Relaxed structures: Ru on InP(001)

The contact is strained to fit the semiconductor's face, in one or more orientations, and the learned potential PET-MAD chose the terminations. DFT then relaxed each cell, with the semiconductor's middle held.

A periodic cell with two interfaces (In32P40Ru65), relaxed in r2SCAN:
137
Lattice="8.349 0 0 0 8.349 0 0.4997 1.8343 37.6827" pbc="T T T"
P 0 2.087 0
P 4.175 2.087 0
P 0 6.262 0
P 4.175 6.262 0
In 2.087 2.087 1.476
In 6.262 2.087 1.476
In 2.087 6.262 1.476
In 6.262 6.262 1.476
P 2.087 4.175 2.952
P 6.262 4.175 2.952
P 2.087 8.349 2.952
P 6.262 8.349 2.952
In 4.174 4.174 4.428
In 8.349 4.174 4.428
In 4.174 8.349 4.428
In 8.349 8.349 4.428
P 4.178 2.087 5.908
P 8.353 2.087 5.919
P 4.178 6.262 5.908
P 8.354 6.262 5.919
In 2.099 2.086 7.395
In 6.26 2.087 7.393
In 2.099 6.261 7.395
In 6.26 6.261 7.393
P 2.151 4.173 8.891
P 6.217 4.174 8.889
P 2.153 8.348 8.892
P 6.217 8.349 8.889
In 8.359 4.173 10.28
In 8.36 8.349 10.279
In 4.188 4.172 10.548
In 4.188 8.347 10.551
P 2.746 2.084 12.012
P 5.64 2.087 12.01
P 8.355 2.081 12.02
P 2.746 6.262 12.011
P 5.642 6.261 12.01
P 8.355 6.265 12.02
Ru 2.799 4.173 13.103
Ru 5.582 4.174 13.104
Ru 8.358 4.173 13.074
Ru 2.797 8.349 13.101
Ru 5.585 8.347 13.098
Ru 8.358 8.347 13.082
Ru 1.402 2.087 13.938
Ru 4.194 2.086 13.9
Ru 6.969 2.089 13.944
Ru 1.404 6.258 13.937
Ru 4.193 6.26 13.898
Ru 6.968 6.258 13.947
Ru 4.191 4.173 15.429
Ru 4.191 8.348 15.427
Ru 1.403 4.173 15.471
Ru 6.975 4.173 15.477
Ru 1.405 8.348 15.465
Ru 6.971 8.348 15.47
Ru 2.801 2.088 16.259
Ru 5.576 2.089 16.264
Ru 8.365 2.087 16.278
Ru 2.801 6.258 16.259
Ru 5.576 6.259 16.262
Ru 8.365 6.26 16.275
Ru 2.796 4.172 17.816
Ru 5.592 4.173 17.816
Ru 8.355 4.174 17.822
Ru 2.796 8.347 17.79
Ru 5.585 8.35 17.789
Ru 8.361 8.349 17.796
Ru 1.399 2.086 18.582
Ru 4.196 2.086 18.581
Ru 6.972 2.086 18.589
Ru 1.404 6.262 18.579
Ru 4.191 6.261 18.578
Ru 6.972 6.261 18.589
Ru 4.195 4.173 20.149
Ru 1.39 8.35 20.125
Ru 4.205 8.351 20.136
Ru 1.398 4.175 20.152
Ru 6.971 4.172 20.161
Ru 6.974 8.347 20.154
Ru 2.794 2.133 20.909
Ru 5.58 2.117 20.941
Ru 8.369 2.116 20.943
Ru 2.795 6.221 20.896
Ru 5.575 6.232 20.907
Ru 8.371 6.232 20.909
Ru 2.792 8.347 22.326
Ru 5.603 8.352 22.373
Ru 8.339 8.353 22.371
Ru 2.795 4.181 22.598
Ru 5.591 4.177 22.583
Ru 8.356 4.171 22.581
Ru 1.406 2.01 23.292
Ru 4.192 2.022 23.259
Ru 4.199 6.346 23.254
Ru 6.96 6.334 23.329
Ru 1.394 6.363 23.266
Ru 6.968 1.985 23.369
P 2.824 8.846 24.548
Ru 1.402 4.239 24.893
Ru 4.199 4.222 24.933
Ru 6.971 4.155 24.984
Ru 5.116 8.386 24.993
Ru 0.521 8.392 25.141
P 5.409 2.305 25.236
P 8.52 2.324 25.246
P 2.821 6.037 25.245
P 5.507 6.091 25.185
P 8.412 6.095 25.16
In 6.91 8.275 27.104
In 2.716 3.749 27.234
In 2.179 7.885 27.25
In 6.777 4.043 27.614
P 2.633 1.675 28.729
P 2.557 5.863 28.814
P 6.769 6.243 28.842
P 6.789 1.841 28.862
In 0.577 1.828 30.276
In 4.661 1.819 30.292
In 0.508 6 30.326
In 4.641 6.05 30.278
P 0.502 3.902 31.781
P 4.674 3.934 31.753
P 0.509 8.102 31.783
P 4.67 8.104 31.794
In 2.587 3.921 33.255
In 6.761 3.921 33.255
In 2.587 8.096 33.255
In 6.761 8.096 33.255
P 2.587 1.834 34.731
P 6.761 1.834 34.731
P 2.587 6.009 34.731
P 6.761 6.009 34.731
In 0.5 1.834 36.207
In 4.674 1.834 36.207
In 0.5 6.009 36.207
In 4.674 6.009 36.207
